Relaxed surfaces of TeS (P3221)

Miller indices refer to the conventional cell with roughly a = 4.2 Å, c = 10.1 Å. A slab's termination, or an adsorbate's site, needn't be the most stable one. Unless it was free, the lattice is the bulk crystal's, which may come from another functional.

A (10-10) slab (12 S and 12 Te atoms), relaxed in r2SCAN+rVV10:
24
Lattice="4.3828 0 0 0 10.3192 0 0 0 27.7396" pbc="T T F"
Te 1.613 0.05 7.171
S 1.801 5.214 7.378
Te 3.365 3.492 8.098
S 2.985 8.608 8.125
S 1.781 1.769 8.883
Te 1.577 6.879 9.145
Te 3.791 0 10.919
S 3.974 5.164 11.279
Te 1.206 3.447 11.969
S 0.815 8.595 11.951
S 3.986 1.716 12.663
Te 3.787 6.885 13.015
Te 1.595 10.314 14.725
S 1.794 5.164 15.076
Te 3.397 3.432 15.77
S 3.006 8.604 15.789
S 1.782 1.715 16.46
Te 1.6 6.88 16.82
Te 3.769 0 18.595
S 3.972 5.111 18.856
Te 1.173 3.387 19.641
S 0.793 8.591 19.614
S 3.992 1.665 20.361
Te 3.805 6.83 20.569

A (11-20) slab (15 S and 15 Te atoms), relaxed in r2SCAN+rVV10 with the first 12 atoms held:
30
Lattice="7.5913 0 0 0 10.3192 0 0 0 24.838" pbc="T T F"
S 0 1.72 10.73
Te 0 6.879 11.134
Te 2.749 0 11.513
Te 4.842 3.44 11.513
S 3.099 5.16 11.715
S 4.493 8.599 11.715
S 3.796 1.72 12.922
Te 3.796 6.879 13.325
Te 6.545 0 13.704
Te 1.046 3.44 13.704
S 6.894 5.16 13.906
S 0.697 8.599 13.906
Te 4.754 3.454 7.202
Te 2.837 10.305 7.202
S 3.096 5.193 7.358
S 4.495 8.566 7.358
S 3.796 1.72 8.632
Te 3.796 6.879 8.992
Te 0.989 3.452 9.301
Te 6.602 10.306 9.301
S 6.88 5.197 9.504
S 0.711 8.562 9.504
S 0 1.72 15.1
Te 0 6.879 15.479
Te 2.785 0.018 15.953
Te 4.806 3.422 15.953
S 3.051 5.137 16.071
S 4.54 8.622 16.071
S 3.796 1.72 17.345
Te 3.796 6.879 17.586

A (01-11) slab (24 S and 24 Te atoms), relaxed in r2SCAN+rVV10 with the first 18 atoms held:
48
Lattice="8.7657 0 0 -2.1914 10.9951 0 0 0 28.5092" pbc="T T F"
Te 1.587 8.128 12.268
Te 5.97 8.128 12.268
Te 3.4 4.539 12.473
Te 7.782 4.539 12.473
Te 1.587 0.949 12.679
Te 5.97 0.949 12.679
S 1.789 3.165 13.721
S 6.172 3.165 13.721
S 0.805 10.691 14.255
S 5.188 10.691 14.255
S -0.402 7.222 14.788
S 3.98 7.222 14.788
Te -0.604 9.438 15.83
Te 3.779 9.438 15.83
Te 1.208 5.849 16.036
Te 5.591 5.849 16.036
Te 3.779 2.259 16.241
Te 8.162 2.259 16.241
S 4.303 4.608 7.457
S 1.984 7.428 7.527
S -0.287 4.57 7.594
Te -0.09 6.753 8.593
Te 3.983 6.73 8.685
Te 1.287 3.156 8.803
Te 5.592 3.172 8.879
Te 1.736 10.549 9.029
Te 6.026 10.638 9.141
S -0.293 1.848 10.141
S 3.953 1.76 10.089
S 3.052 9.322 10.671
S -1.371 9.356 10.68
S 6.177 5.932 11.218
S 1.708 5.9 11.308
S -0.485 4.488 17.2
S 3.984 4.456 17.288
S 5.195 1.027 17.836
S 0.873 1.073 17.832
S 1.785 8.554 18.388
S 6.261 8.609 18.397
Te 1.641 10.763 19.4
Te 6.129 10.817 19.45
Te 3.423 7.187 19.647
Te -0.926 7.254 19.691
Te 1.78 3.645 19.821
Te 6.469 3.656 19.91
S 6.292 5.833 20.927
S -0.227 2.953 20.967
S 2.102 5.766 21.053

A (10-11) slab (24 S and 24 Te atoms), relaxed in r2SCAN+rVV10 with the first 18 atoms held:
48
Lattice="8.7657 0 0 2.1914 10.9951 0 0 0 28.6299" pbc="T T F"
Te 3.779 7.425 12.145
Te 8.162 7.425 12.145
S 5.188 5.45 12.534
S 9.57 5.45 12.534
Te 3.779 3.475 12.922
Te 8.162 3.475 12.922
S 1.789 1.152 14.255
S 6.172 1.152 14.255
Te 5.591 10.293 14.315
Te 9.974 10.293 14.315
S 3.98 8.438 14.375
S 8.363 8.438 14.375
Te 1.587 6.115 15.708
Te 5.97 6.115 15.708
S 2.996 4.14 16.096
S 7.379 4.14 16.096
Te 1.587 2.164 16.484
Te 5.97 2.164 16.484
S 1.192 4.175 6.93
Te 8.163 2.623 7.082
S 6.189 3.993 7.056
Te 5.949 8.846 8.634
Te 10.256 8.906 8.584
S 2.832 6.879 8.759
S 7.341 6.885 8.93
Te 5.93 4.912 9.274
Te 1.475 4.952 9.26
Te 1.199 0.66 10.716
Te 5.586 0.669 10.722
S 3.967 2.505 10.676
S 8.363 2.516 10.679
S 10.541 9.799 10.82
S 6.171 9.805 10.851
S 6.156 10.778 17.783
S 10.552 10.788 17.802
S 6.158 7.074 17.949
Te 3.399 8.929 17.908
Te 7.766 8.922 17.912
S 1.789 7.085 17.955
Te 8.04 4.641 19.367
Te 3.74 4.671 19.359
S 5.144 2.694 19.71
S 0.641 2.718 19.861
Te 3.742 0.738 20.001
Te 8.079 0.686 20.039
Te 5.969 6.966 21.547
S 3.995 5.595 21.575
S 7.763 5.413 21.7
